Relaxed crystal structures

NaLiCu2O4 (P2/m), relaxed in r2SCAN+U:
{"group": "P2/m", "cell": {"a": 6.064, "b": 2.721, "c": 5.854, "beta": 121.25}, "sites": [["Cu", "1a", 0, 0, 0], ["Cu", "1e", 0.5, 0.5, 0], ["Li", "1f", 0, 0.5, 0.5], ["Na", "1g", 0.5, 0, 0.5], ["O", "2n", 0.1508, 0.5, 0.242], ["O", "2m", 0.6819, 0, 0.2331]]}
